Relaxed crystal structures

Sr15In16GeO40 (P1), relaxed in r2SCANh:
{"group": "P1", "cell": {"a": 8.38, "b": 16.906, "c": 8.43, "alpha": 75.92, "beta": 87.82, "gamma": 103.74}, "sites": [["Ge", "1a", 0.1872, 0.3869, 0.21], ["Sr", "1a", 0.0722, 0.1078, 0.9477], ["Sr", "1a", 0.0403, 0.1025, 0.4313], ["Sr", "1a", 0.2057, 0.3926, 0.8028], ["Sr", "1a", 0.4365, 0.8939, 0.5386], ["Sr", "1a", 0.314, 0.5994, 0.2231], ["Sr", "1a", 0.2936, 0.6098, 0.6684], ["Sr", "1a", 0.4616, 0.8931, 0.0631], ["Sr", "1a", 0.6889, 0.3913, 0.7859], ["Sr", "1a", 0.5669, 0.1071, 0.4594], ["Sr", "1a", 0.5439, 0.1083, 0.9309], ["Sr", "1a", 0.7128, 0.3944, 0.32], ["Sr", "1a", 0.9371, 0.8948, 0.0362], ["Sr", "1a", 0.8205, 0.6079, 0.7001], ["Sr", "1a", 0.788, 0.6109, 0.1934], ["Sr", "1a", 0.9638, 0.8928, 0.5656], ["In", "1a", 0.2477, 0.0005, 0.7535], ["In", "1a", 0.2457, -0.0003, 0.2529], ["In", "1a", 0.3547, 0.2513, 0.5725], ["In", "1a", 0.9232, 0.2495, 0.6333], ["In", "1a", 0.5042, 0.5018, 0.008], ["In", "1a", 0.4946, 0.4969, 0.5081], ["In", "1a", 0.6091, 0.7501, 0.8268], ["In", "1a", 0.1759, 0.7494, 0.8918], ["In", "1a", 0.7453, 0.0003, 0.2539], ["In", "1a", 0.7452, 0.0005, 0.7541], ["In", "1a", 0.8621, 0.2472, 0.0744], ["In", "1a", 0.4195, 0.2485, 0.1476], ["In", "1a", 0.9968, 0.4964, 0.5026], ["In", "1a", 0.9918, 0.5034, 0.0045], ["In", "1a", 0.1127, 0.7515, 0.3227], ["In", "1a", 0.6757, 0.7532, 0.3911], ["O", "1a", 0.0072, 0.2488, 0.8673], ["O", "1a", 0.1191, 0.2315, 0.5088], ["O", "1a", 1.0061, 0.4886, 0.765], ["O", "1a", 0.0019, 0.0132, 0.7432], ["O", "1a", 0.2583, 0.0139, 0.4974], ["O", "1a", 0.2445, 0.4967, 0.5128], ["O", "1a", 0.8618, 0.3609, 0.5672], ["O", "1a", 0.3399, 0.1388, 0.7399], ["O", "1a", 0.7491, 0.1383, 0.6707], ["O", "1a", 0.4417, 0.3605, 0.6374], ["O", "1a", 0.2638, 0.7473, 0.1212], ["O", "1a", 0.3794, 0.7498, 0.7373], ["O", "1a", 0.2432, 0.9848, 0.0119], ["O", "1a", 0.243, 0.4944, 1.0427], ["O", "1a", 0.4928, 0.5141, 0.7563], ["O", "1a", 0.4862, 0.982, 0.7587], ["O", "1a", 0.1187, 0.8605, 0.8076], ["O", "1a", 0.5788, 0.637, 0.9916], ["O", "1a", 0.0083, 0.6378, 0.913], ["O", "1a", 0.693, 0.8606, 0.8847], ["O", "1a", 0.5131, 0.2519, 0.3707], ["O", "1a", 0.6293, 0.2525, 0.9984], ["O", "1a", 0.5255, 0.4925, 0.2616], ["O", "1a", 0.5031, 0.0174, 0.2406], ["O", "1a", 0.759, 0.0159, 0.9971], ["O", "1a", 0.732, 0.4712, 0.0052], ["O", "1a", 0.3403, 0.3564, 0.066], ["O", "1a", 0.8294, 0.1383, 0.2475], ["O", "1a", 0.2542, 0.138, 0.164], ["O", "1a", 0.9822, 0.3611, 0.114], ["O", "1a", 0.7621, 0.7507, 0.6221], ["O", "1a", 0.8813, 0.7537, 0.2391], ["O", "1a", 0.743, 0.9843, 0.5135], ["O", "1a", 0.7519, 0.5128, 0.5121], ["O", "1a", -0.016, 0.5188, 0.2455], ["O", "1a", 0.9858, 0.9826, 0.2579], ["O", "1a", 0.6141, 0.8628, 0.3071], ["O", "1a", 0.0794, 0.6387, 0.4874], ["O", "1a", 0.5176, 0.6394, 0.4168], ["O", "1a", 0.1972, 0.8617, 0.3809]]}

Sr15CdIn16O40 (P1), relaxed in r2SCANh:
{"group": "P1", "cell": {"a": 8.386, "b": 16.829, "c": 8.392, "alpha": 75.88, "beta": 87.95, "gamma": 103.94}, "sites": [["Cd", "1a", 0.1977, 0.3847, 0.2625], ["Sr", "1a", 0.0682, 0.1074, 0.9553], ["Sr", "1a", 0.0439, 0.1079, 0.431], ["Sr", "1a", 0.2068, 0.3938, 0.8161], ["Sr", "1a", 0.4371, 0.8931, 0.5396], ["Sr", "1a", 0.3096, 0.6008, 0.2125], ["Sr", "1a", 0.2928, 0.6073, 0.678], ["Sr", "1a", 0.4611, 0.8929, 0.063], ["Sr", "1a", 0.6792, 0.3927, 0.7937], ["Sr", "1a", 0.5706, 0.1073, 0.4558], ["Sr", "1a", 0.5454, 0.1084, 0.9282], ["Sr", "1a", 0.7119, 0.3925, 0.3183], ["Sr", "1a", 0.9374, 0.8935, 0.0374], ["Sr", "1a", 0.8186, 0.6065, 0.7031], ["Sr", "1a", 0.7994, 0.6096, 0.1818], ["Sr", "1a", 0.9614, 0.8925, 0.5636], ["In", "1a", 0.2465, 0.001, 0.7529], ["In", "1a", 0.2464, 0.0004, 0.2536], ["In", "1a", 0.3576, 0.2534, 0.5717], ["In", "1a", 0.9279, 0.2538, 0.6323], ["In", "1a", 0.4933, 0.4999, 0.0061], ["In", "1a", 0.4883, 0.4968, 0.5058], ["In", "1a", 0.6084, 0.7479, 0.8307], ["In", "1a", 0.1735, 0.7492, 0.8911], ["In", "1a", 0.7458, -0.0002, 0.2536], ["In", "1a", 0.7468, 0.0001, 0.7534], ["In", "1a", 0.8662, 0.2509, 0.0769], ["In", "1a", 0.424, 0.2492, 0.1424], ["In", "1a", 0.9909, 0.4965, 0.5065], ["In", "1a", 0.9946, 0.4998, 0.0079], ["In", "1a", 0.1108, 0.7501, 0.3271], ["In", "1a", 0.6714, 0.7494, 0.3899], ["O", "1a", 0.0109, 0.2504, 0.867], ["O", "1a", 0.1329, 0.2594, 0.4708], ["O", "1a", 0.975, 0.4833, 0.7674], ["O", "1a", 0.0032, 0.0158, 0.741], ["O", "1a", 0.259, 0.0166, 0.4963], ["O", "1a", 0.234, 0.4886, 0.5272], ["O", "1a", 0.8533, 0.3608, 0.5671], ["O", "1a", 0.3301, 0.1408, 0.7406], ["O", "1a", 0.7647, 0.1399, 0.6608], ["O", "1a", 0.4383, 0.3608, 0.6418], ["O", "1a", 0.2603, 0.7487, 0.1221], ["O", "1a", 0.3794, 0.7498, 0.7402], ["O", "1a", 0.2439, 0.9853, 0.0118], ["O", "1a", 0.2513, 0.5173, 0.9801], ["O", "1a", 0.5171, 0.5161, 0.749], ["O", "1a", 0.4889, 0.987, 0.7559], ["O", "1a", 0.1194, 0.8618, 0.8055], ["O", "1a", 0.5806, 0.6363, 1.0027], ["O", "1a", 0.0012, 0.6386, 0.9179], ["O", "1a", 0.6931, 0.8607, 0.8837], ["O", "1a", 0.5117, 0.2501, 0.3719], ["O", "1a", 0.6333, 0.2507, 0.9955], ["O", "1a", 0.4507, 0.4705, 0.2706], ["O", "1a", 0.504, 0.0177, 0.2396], ["O", "1a", 0.7582, 0.0163, 0.996], ["O", "1a", 0.7323, 0.4811, 0.0267], ["O", "1a", 0.3644, 0.3599, 0.053], ["O", "1a", 0.8357, 0.1383, 0.2433], ["O", "1a", 0.2538, 0.1387, 0.1669], ["O", "1a", 0.9625, 0.361, 0.1402], ["O", "1a", 0.7574, 0.7493, 0.6221], ["O", "1a", 0.88, 0.7516, 0.2399], ["O", "1a", 0.7427, 0.9837, 0.5129], ["O", "1a", 0.7452, 0.5138, 0.4789], ["O", "1a", 0.0083, 0.5174, 0.2485], ["O", "1a", 0.9867, 0.9835, 0.2574], ["O", "1a", 0.6147, 0.8613, 0.3064], ["O", "1a", 0.0761, 0.6375, 0.4952], ["O", "1a", 0.5066, 0.6368, 0.414], ["O", "1a", 0.1962, 0.8618, 0.3831]]}

Sr15BeIn16O40 (P1), relaxed in r2SCANh:
{"group": "P1", "cell": {"a": 8.368, "b": 16.889, "c": 8.374, "alpha": 75.09, "beta": 87.92, "gamma": 103.69}, "sites": [["Be", "1a", 0.1529, 0.3283, 0.2316], ["Sr", "1a", 0.0639, 0.1077, 0.9475], ["Sr", "1a", 0.0355, 0.1057, 0.4287], ["Sr", "1a", 0.2086, 0.3944, 0.823], ["Sr", "1a", 0.4346, 0.8931, 0.5368], ["Sr", "1a", 0.3069, 0.5938, 0.2258], ["Sr", "1a", 0.2926, 0.6073, 0.6885], ["Sr", "1a", 0.4566, 0.8915, 0.0603], ["Sr", "1a", 0.6868, 0.3941, 0.7905], ["Sr", "1a", 0.5759, 0.1073, 0.4475], ["Sr", "1a", 0.5355, 0.1086, 0.925], ["Sr", "1a", 0.7083, 0.3966, 0.3302], ["Sr", "1a", 0.9403, 0.8928, 0.0334], ["Sr", "1a", 0.8094, 0.6052, 0.7209], ["Sr", "1a", 0.7908, 0.6086, 0.1914], ["Sr", "1a", 0.9663, 0.8921, 0.5613], ["In", "1a", 0.2467, 0.0024, 0.7458], ["In", "1a", 0.2453, 0.001, 0.2479], ["In", "1a", 0.3535, 0.2579, 0.5533], ["In", "1a", 0.9393, 0.2588, 0.609], ["In", "1a", 0.4885, 0.4954, 0.0244], ["In", "1a", 0.492, 0.4983, 0.5165], ["In", "1a", 0.6108, 0.7498, 0.8282], ["In", "1a", 0.1727, 0.7454, 0.8966], ["In", "1a", 0.7439, -0.0015, 0.2467], ["In", "1a", 0.7469, -0.0002, 0.7484], ["In", "1a", 0.8652, 0.2496, 0.0633], ["In", "1a", 0.4236, 0.2486, 0.1466], ["In", "1a", 0.9947, 0.4981, 0.5152], ["In", "1a", 0.9986, 0.4965, 0.021], ["In", "1a", 0.1101, 0.7478, 0.3308], ["In", "1a", 0.6739, 0.7513, 0.3911], ["O", "1a", 0.0123, 0.2517, 0.851], ["O", "1a", 0.1388, 0.2693, 0.4216], ["O", "1a", 0.9874, 0.4773, 0.7825], ["O", "1a", 0.0006, 0.0102, 0.7412], ["O", "1a", 0.2549, 0.016, 0.4903], ["O", "1a", 0.2396, 0.4932, 0.5298], ["O", "1a", 0.8575, 0.3626, 0.5699], ["O", "1a", 0.3171, 0.1438, 0.7243], ["O", "1a", 0.7968, 0.1416, 0.6282], ["O", "1a", 0.4378, 0.3588, 0.6389], ["O", "1a", 0.2616, 0.745, 0.1272], ["O", "1a", 0.3804, 0.7509, 0.7409], ["O", "1a", 0.2488, 0.9887, 0.0041], ["O", "1a", 0.257, 0.5237, 0.9909], ["O", "1a", 0.5016, 0.5014, 0.7712], ["O", "1a", 0.4934, 0.9955, 0.7444], ["O", "1a", 0.1285, 0.8611, 0.8058], ["O", "1a", 0.6002, 0.6346, 0.9792], ["O", "1a", 0.0009, 0.6353, 0.9238], ["O", "1a", 0.6888, 0.8612, 0.8856], ["O", "1a", 0.5215, 0.2509, 0.3694], ["O", "1a", 0.6294, 0.2514, 0.9942], ["O", "1a", 0.513, 0.4931, 0.2708], ["O", "1a", 0.5034, 0.0195, 0.2352], ["O", "1a", 0.753, 0.0203, 0.9864], ["O", "1a", 0.7287, 0.4656, 0.0275], ["O", "1a", 0.3157, 0.3483, 0.1102], ["O", "1a", 0.8378, 0.1364, 0.2288], ["O", "1a", 0.2559, 0.1396, 0.1564], ["O", "1a", 0.9956, 0.3476, 0.149], ["O", "1a", 0.764, 0.7524, 0.6203], ["O", "1a", 0.8808, 0.752, 0.2395], ["O", "1a", 0.743, 0.982, 0.5082], ["O", "1a", 0.75, 0.5148, 0.5119], ["O", "1a", -0.0085, 0.5178, 0.2561], ["O", "1a", 0.9857, 0.9826, 0.249], ["O", "1a", 0.6126, 0.8621, 0.3017], ["O", "1a", 0.0745, 0.6373, 0.5074], ["O", "1a", 0.5095, 0.6384, 0.4277], ["O", "1a", 0.1985, 0.8618, 0.3752]]}

Sr15CaIn16O40 (P1), relaxed in r2SCANh:
{"group": "P1", "cell": {"a": 8.389, "b": 16.825, "c": 8.385, "alpha": 76, "beta": 87.82, "gamma": 103.93}, "sites": [["Ca", "1a", 0.1931, 0.3952, 0.2767], ["Sr", "1a", 0.0677, 0.1076, 0.9563], ["Sr", "1a", 0.0441, 0.1089, 0.4305], ["Sr", "1a", 0.2124, 0.3926, 0.8156], ["Sr", "1a", 0.436, 0.8934, 0.5387], ["Sr", "1a", 0.3152, 0.6054, 0.2097], ["Sr", "1a", 0.2921, 0.6066, 0.6835], ["Sr", "1a", 0.4613, 0.8938, 0.0632], ["Sr", "1a", 0.6874, 0.3926, 0.7882], ["Sr", "1a", 0.57, 0.1075, 0.4558], ["Sr", "1a", 0.5446, 0.1088, 0.9296], ["Sr", "1a", 0.7135, 0.3927, 0.3137], ["Sr", "1a", 0.9366, 0.8933, 0.0383], ["Sr", "1a", 0.818, 0.6063, 0.7063], ["Sr", "1a", 0.7935, 0.6067, 0.1836], ["Sr", "1a", 0.9615, 0.8935, 0.5632], ["In", "1a", 0.2461, 0.0013, 0.7533], ["In", "1a", 0.2459, 0.0008, 0.2537], ["In", "1a", 0.359, 0.2525, 0.5729], ["In", "1a", 0.9283, 0.2529, 0.634], ["In", "1a", 0.4957, 0.4993, 0.0061], ["In", "1a", 0.4928, 0.4979, 0.5054], ["In", "1a", 0.6099, 0.7495, 0.8278], ["In", "1a", 0.1732, 0.7499, 0.8904], ["In", "1a", 0.7457, 0.0002, 0.2539], ["In", "1a", 0.7464, 0.0007, 0.7534], ["In", "1a", 0.8638, 0.2515, 0.0774], ["In", "1a", 0.4227, 0.2508, 0.1421], ["In", "1a", 0.9949, 0.498, 0.5047], ["In", "1a", 0.996, 0.4992, 0.006], ["In", "1a", 0.1099, 0.7498, 0.3273], ["In", "1a", 0.6716, 0.7493, 0.3909], ["O", "1a", 0.0108, 0.2508, 0.8682], ["O", "1a", 0.134, 0.2584, 0.4751], ["O", "1a", 0.9976, 0.4838, 0.7642], ["O", "1a", 0.003, 0.0164, 0.7411], ["O", "1a", 0.2583, 0.0168, 0.4964], ["O", "1a", 0.233, 0.4788, 0.4995], ["O", "1a", 0.8578, 0.3612, 0.5615], ["O", "1a", 0.331, 0.1404, 0.7423], ["O", "1a", 0.7623, 0.14, 0.6624], ["O", "1a", 0.4434, 0.3608, 0.6409], ["O", "1a", 0.2606, 0.7499, 0.1209], ["O", "1a", 0.3794, 0.7496, 0.7396], ["O", "1a", 0.2429, 0.9849, 0.0124], ["O", "1a", 0.2524, 0.5148, 1.0002], ["O", "1a", 0.5031, 0.5154, 0.7487], ["O", "1a", 0.4879, 0.9863, 0.7561], ["O", "1a", 0.118, 0.8619, 0.8053], ["O", "1a", 0.5832, 0.6375, 0.9964], ["O", "1a", 0.0055, 0.638, 0.9165], ["O", "1a", 0.6938, 0.8615, 0.8832], ["O", "1a", 0.5128, 0.2502, 0.3715], ["O", "1a", 0.6312, 0.2514, 0.9936], ["O", "1a", 0.489, 0.4797, 0.2659], ["O", "1a", 0.5031, 0.0167, 0.2407], ["O", "1a", 0.7577, 0.0165, 0.9964], ["O", "1a", 0.7361, 0.4817, 0.0065], ["O", "1a", 0.3583, 0.3609, 0.0647], ["O", "1a", 0.8347, 0.1387, 0.243], ["O", "1a", 0.2551, 0.1392, 0.1665], ["O", "1a", 0.9549, 0.3613, 0.1402], ["O", "1a", 0.7605, 0.7494, 0.6211], ["O", "1a", 0.8787, 0.7497, 0.2402], ["O", "1a", 0.7421, 0.9839, 0.513], ["O", "1a", 0.7515, 0.5162, 0.4941], ["O", "1a", 0.0036, 0.5161, 0.2475], ["O", "1a", 0.9866, 0.9841, 0.257], ["O", "1a", 0.6157, 0.8612, 0.306], ["O", "1a", 0.0842, 0.6374, 0.4938], ["O", "1a", 0.5032, 0.6371, 0.4189], ["O", "1a", 0.1942, 0.8616, 0.3832]]}

Sr15PbIn16O40 (P1), relaxed in r2SCANh:
{"group": "P1", "cell": {"a": 8.4, "b": 16.875, "c": 8.402, "alpha": 76.09, "beta": 87.8, "gamma": 103.81}, "sites": [["Pb", "1a", 0.1874, 0.3888, 0.2715], ["Sr", "1a", 0.0694, 0.1069, 0.9549], ["Sr", "1a", 0.0416, 0.1048, 0.4317], ["Sr", "1a", 0.2103, 0.3936, 0.8123], ["Sr", "1a", 0.4363, 0.8933, 0.5385], ["Sr", "1a", 0.3169, 0.6044, 0.2129], ["Sr", "1a", 0.2933, 0.6072, 0.6789], ["Sr", "1a", 0.4615, 0.8929, 0.0637], ["Sr", "1a", 0.6866, 0.3931, 0.7881], ["Sr", "1a", 0.5681, 0.1068, 0.4581], ["Sr", "1a", 0.543, 0.107, 0.9309], ["Sr", "1a", 0.7127, 0.3935, 0.3149], ["Sr", "1a", 0.9367, 0.8935, 0.0377], ["Sr", "1a", 0.8193, 0.6073, 0.7037], ["Sr", "1a", 0.7914, 0.6077, 0.1847], ["Sr", "1a", 0.9625, 0.8928, 0.5645], ["In", "1a", 0.2461, 0, 0.7542], ["In", "1a", 0.2457, -0.0002, 0.2541], ["In", "1a", 0.3584, 0.2505, 0.5758], ["In", "1a", 0.9232, 0.25, 0.6384], ["In", "1a", 0.4986, 0.5017, 0.004], ["In", "1a", 0.4956, 0.4992, 0.5057], ["In", "1a", 0.6097, 0.7501, 0.8265], ["In", "1a", 0.1743, 0.7496, 0.8909], ["In", "1a", 0.7454, -0.0001, 0.2543], ["In", "1a", 0.7455, 0, 0.7546], ["In", "1a", 0.8597, 0.2488, 0.075], ["In", "1a", 0.4234, 0.2491, 0.1422], ["In", "1a", 0.9959, 0.4984, 0.5045], ["In", "1a", 0.9949, 0.5019, 0.0034], ["In", "1a", 0.1107, 0.7502, 0.3257], ["In", "1a", 0.6747, 0.7511, 0.3901], ["O", "1a", 0.0112, 0.25, 0.8695], ["O", "1a", 0.1256, 0.2441, 0.4928], ["O", "1a", 0.9932, 0.4847, 0.764], ["O", "1a", 0.0023, 0.0149, 0.7425], ["O", "1a", 0.2582, 0.0152, 0.4975], ["O", "1a", 0.2406, 0.4904, 0.5136], ["O", "1a", 0.8622, 0.3608, 0.5615], ["O", "1a", 0.3341, 0.1386, 0.7432], ["O", "1a", 0.7542, 0.1384, 0.6685], ["O", "1a", 0.4418, 0.3612, 0.6355], ["O", "1a", 0.262, 0.7491, 0.121], ["O", "1a", 0.3795, 0.75, 0.7385], ["O", "1a", 0.2426, 0.9843, 0.0129], ["O", "1a", 0.2512, 0.5127, 0.9985], ["O", "1a", 0.5077, 0.5158, 0.7491], ["O", "1a", 0.4868, 0.9839, 0.7578], ["O", "1a", 0.118, 0.8612, 0.8064], ["O", "1a", 0.5822, 0.6386, 0.9942], ["O", "1a", 0.0051, 0.6387, 0.9161], ["O", "1a", 0.6938, 0.8614, 0.8835], ["O", "1a", 0.5116, 0.2506, 0.3709], ["O", "1a", 0.6292, 0.2503, 0.9906], ["O", "1a", 0.5009, 0.4869, 0.2622], ["O", "1a", 0.5027, 0.0164, 0.2416], ["O", "1a", 0.7585, 0.016, 0.9974], ["O", "1a", 0.7359, 0.4817, 0.008], ["O", "1a", 0.3635, 0.3606, 0.0588], ["O", "1a", 0.8319, 0.1384, 0.2451], ["O", "1a", 0.255, 0.1384, 0.1667], ["O", "1a", 0.9495, 0.3612, 0.1294], ["O", "1a", 0.7616, 0.7505, 0.6209], ["O", "1a", 0.8803, 0.7509, 0.2388], ["O", "1a", 0.7427, 0.9842, 0.5134], ["O", "1a", 0.7525, 0.5148, 0.4954], ["O", "1a", 0.0028, 0.5168, 0.2469], ["O", "1a", 0.9866, 0.9838, 0.2577], ["O", "1a", 0.6164, 0.862, 0.3059], ["O", "1a", 0.0815, 0.6385, 0.4933], ["O", "1a", 0.5102, 0.6389, 0.417], ["O", "1a", 0.1953, 0.8615, 0.3822]]}

Sr15ZnIn16O40 (P1), relaxed in r2SCANh:
{"group": "P1", "cell": {"a": 8.371, "b": 16.849, "c": 8.381, "alpha": 75.62, "beta": 88.13, "gamma": 104.21}, "sites": [["Zn", "1a", 0.2057, 0.3707, 0.2486], ["Sr", "1a", 0.0685, 0.1083, 0.953], ["Sr", "1a", 0.0442, 0.1079, 0.4294], ["Sr", "1a", 0.2016, 0.3957, 0.8181], ["Sr", "1a", 0.4371, 0.8932, 0.5402], ["Sr", "1a", 0.3024, 0.5969, 0.2132], ["Sr", "1a", 0.294, 0.6095, 0.6752], ["Sr", "1a", 0.4599, 0.8927, 0.0612], ["Sr", "1a", 0.6744, 0.3923, 0.7933], ["Sr", "1a", 0.5737, 0.1076, 0.4531], ["Sr", "1a", 0.5489, 0.1098, 0.9264], ["Sr", "1a", 0.7143, 0.3918, 0.3211], ["Sr", "1a", 0.9386, 0.894, 0.0358], ["Sr", "1a", 0.8121, 0.6056, 0.7053], ["Sr", "1a", 0.7987, 0.611, 0.1837], ["Sr", "1a", 0.9607, 0.8917, 0.5634], ["In", "1a", 0.2478, 0.0019, 0.7512], ["In", "1a", 0.2471, 0.0005, 0.2524], ["In", "1a", 0.3564, 0.2545, 0.5673], ["In", "1a", 0.9353, 0.2565, 0.6239], ["In", "1a", 0.486, 0.4978, 0.0101], ["In", "1a", 0.4786, 0.4931, 0.5051], ["In", "1a", 0.6062, 0.7467, 0.834], ["In", "1a", 0.1708, 0.7483, 0.8921], ["In", "1a", 0.746, -0.0005, 0.2519], ["In", "1a", 0.7483, 0.0004, 0.7516], ["In", "1a", 0.8739, 0.2532, 0.0763], ["In", "1a", 0.4256, 0.2485, 0.1432], ["In", "1a", 0.9866, 0.4968, 0.508], ["In", "1a", 0.9933, 0.4999, 0.0106], ["In", "1a", 0.1098, 0.75, 0.3276], ["In", "1a", 0.6691, 0.7491, 0.3885], ["O", "1a", 0.0116, 0.251, 0.8628], ["O", "1a", 0.1382, 0.265, 0.4528], ["O", "1a", 0.9642, 0.4822, 0.771], ["O", "1a", 0.0041, 0.0154, 0.7403], ["O", "1a", 0.2598, 0.017, 0.4947], ["O", "1a", 0.2304, 0.493, 0.5353], ["O", "1a", 0.852, 0.3607, 0.5701], ["O", "1a", 0.3297, 0.142, 0.7379], ["O", "1a", 0.7751, 0.1411, 0.6529], ["O", "1a", 0.4294, 0.359, 0.647], ["O", "1a", 0.2586, 0.7475, 0.1235], ["O", "1a", 0.3782, 0.7505, 0.7418], ["O", "1a", 0.2458, 0.9857, 0.0103], ["O", "1a", 0.2503, 0.5227, 0.9701], ["O", "1a", 0.5142, 0.5126, 0.7522], ["O", "1a", 0.4915, 0.9895, 0.7533], ["O", "1a", 0.1211, 0.862, 0.8051], ["O", "1a", 0.5786, 0.634, 1.0048], ["O", "1a", -0.0055, 0.6388, 0.9187], ["O", "1a", 0.692, 0.8603, 0.8837], ["O", "1a", 0.5142, 0.25, 0.3721], ["O", "1a", 0.638, 0.2524, 0.9992], ["O", "1a", 0.4151, 0.4591, 0.2746], ["O", "1a", 0.5056, 0.0188, 0.2376], ["O", "1a", 0.7583, 0.0168, 0.9938], ["O", "1a", 0.7254, 0.4773, 0.035], ["O", "1a", 0.3503, 0.3556, 0.0611], ["O", "1a", 0.839, 0.1388, 0.239], ["O", "1a", 0.255, 0.1383, 0.165], ["O", "1a", 0.9867, 0.3616, 0.1433], ["O", "1a", 0.7524, 0.7486, 0.6228], ["O", "1a", 0.8794, 0.753, 0.2393], ["O", "1a", 0.7438, 0.9837, 0.5114], ["O", "1a", 0.7348, 0.5095, 0.4757], ["O", "1a", 0.0004, 0.5203, 0.2489], ["O", "1a", 0.9868, 0.9831, 0.2561], ["O", "1a", 0.612, 0.861, 0.3063], ["O", "1a", 0.0677, 0.6373, 0.4982], ["O", "1a", 0.5089, 0.6349, 0.4092], ["O", "1a", 0.1963, 0.8618, 0.3831]]}

Sr15In16SnO40 (P1), relaxed in r2SCANh:
{"group": "P1", "cell": {"a": 8.395, "b": 16.909, "c": 8.418, "alpha": 76.01, "beta": 87.83, "gamma": 103.78}, "sites": [["Sn", "1a", 0.1883, 0.3867, 0.2391], ["Sr", "1a", 0.0715, 0.1077, 0.9495], ["Sr", "1a", 0.0401, 0.1024, 0.4318], ["Sr", "1a", 0.2085, 0.393, 0.8058], ["Sr", "1a", 0.4364, 0.8938, 0.5384], ["Sr", "1a", 0.3153, 0.6028, 0.2207], ["Sr", "1a", 0.293, 0.6092, 0.6713], ["Sr", "1a", 0.4617, 0.8931, 0.0634], ["Sr", "1a", 0.6881, 0.3919, 0.7867], ["Sr", "1a", 0.5672, 0.1069, 0.46], ["Sr", "1a", 0.5438, 0.1076, 0.9311], ["Sr", "1a", 0.7138, 0.3936, 0.3168], ["Sr", "1a", 0.9372, 0.8945, 0.0366], ["Sr", "1a", 0.8202, 0.6078, 0.7008], ["Sr", "1a", 0.7883, 0.6095, 0.1913], ["Sr", "1a", 0.9636, 0.8927, 0.5657], ["In", "1a", 0.2473, 0.0003, 0.754], ["In", "1a", 0.2455, -0.0003, 0.2535], ["In", "1a", 0.3558, 0.2508, 0.5741], ["In", "1a", 0.9226, 0.2495, 0.6362], ["In", "1a", 0.5031, 0.5031, 0.0049], ["In", "1a", 0.4948, 0.4974, 0.507], ["In", "1a", 0.6095, 0.7505, 0.8264], ["In", "1a", 0.1758, 0.7498, 0.8911], ["In", "1a", 0.7453, 0.0002, 0.2542], ["In", "1a", 0.7453, 0.0003, 0.7546], ["In", "1a", 0.8602, 0.2475, 0.075], ["In", "1a", 0.4216, 0.2479, 0.1455], ["In", "1a", 0.9964, 0.4967, 0.5036], ["In", "1a", 0.9929, 0.5035, 0.0035], ["In", "1a", 0.1115, 0.7513, 0.3236], ["In", "1a", 0.6761, 0.7529, 0.3905], ["O", "1a", 0.0087, 0.2496, 0.8692], ["O", "1a", 0.1195, 0.2326, 0.5087], ["O", "1a", 1.0042, 0.4871, 0.7647], ["O", "1a", 0.002, 0.0134, 0.7435], ["O", "1a", 0.2583, 0.0142, 0.4977], ["O", "1a", 0.2442, 0.4965, 0.512], ["O", "1a", 0.8608, 0.3606, 0.5663], ["O", "1a", 0.339, 0.1385, 0.7414], ["O", "1a", 0.7499, 0.1382, 0.6714], ["O", "1a", 0.441, 0.3607, 0.6375], ["O", "1a", 0.2629, 0.7484, 0.1211], ["O", "1a", 0.3798, 0.75, 0.7376], ["O", "1a", 0.243, 0.9844, 0.0126], ["O", "1a", 0.2455, 0.5004, 1.033], ["O", "1a", 0.4954, 0.5152, 0.753], ["O", "1a", 0.4864, 0.9824, 0.7586], ["O", "1a", 0.1187, 0.8608, 0.8072], ["O", "1a", 0.5798, 0.6381, 0.9926], ["O", "1a", 0.0087, 0.6382, 0.9129], ["O", "1a", 0.6933, 0.8611, 0.8845], ["O", "1a", 0.5125, 0.2512, 0.371], ["O", "1a", 0.6289, 0.2514, 0.9947], ["O", "1a", 0.5178, 0.49, 0.2613], ["O", "1a", 0.5028, 0.0168, 0.2414], ["O", "1a", 0.7592, 0.0159, 0.9975], ["O", "1a", 0.734, 0.4767, 0.0022], ["O", "1a", 0.3509, 0.3576, 0.0636], ["O", "1a", 0.8298, 0.1382, 0.247], ["O", "1a", 0.2541, 0.1378, 0.1651], ["O", "1a", 0.9638, 0.3609, 0.1237], ["O", "1a", 0.7621, 0.7507, 0.6217], ["O", "1a", 0.8809, 0.7527, 0.2385], ["O", "1a", 0.743, 0.9842, 0.5138], ["O", "1a", 0.7519, 0.5132, 0.5082], ["O", "1a", -0.0115, 0.5182, 0.2462], ["O", "1a", 0.9858, 0.9827, 0.2582], ["O", "1a", 0.6148, 0.8625, 0.3069], ["O", "1a", 0.0802, 0.6388, 0.4886], ["O", "1a", 0.5173, 0.6394, 0.4158], ["O", "1a", 0.1962, 0.8617, 0.3819]]}
